Relaxed point defects in CaY4Pd2Bi (I4/mcm)

Each is one defect in a periodic cell, named by the atoms that it adds and removes. Nearby atoms may have rearranged, and its site needn't be the most stable one. Unless it was free, the lattice is the bulk crystal's, which may come from another functional.

One interstitial H atom (Bi2Ca2HPd4Y8), relaxed in r2SCAN with the lattice free:
17
Lattice="-7.8376 0 0 0 -7.8376 0 11.7564 11.7564 6.8693" pbc="T T T"
Y 1.219 -2.718 1.928
Y -2.707 -1.217 1.9
Y 2.72 1.193 1.9
Y -1.206 2.694 1.928
Bi 0.006 -0.012 3.427
H 0.006 3.907 3.427
Bi 3.925 3.907 3.427
Y 1.219 2.694 4.926
Y 6.631 5.12 4.926
Y 5.13 1.193 4.954
Y 2.72 6.621 4.954
Ca 3.925 3.907 6.862
Pd 8.888 4.951 6.857
Pd 4.969 6.782 6.866
Ca 7.844 7.826 6.862
Pd 10.719 8.869 6.866
Pd 6.801 10.701 6.857
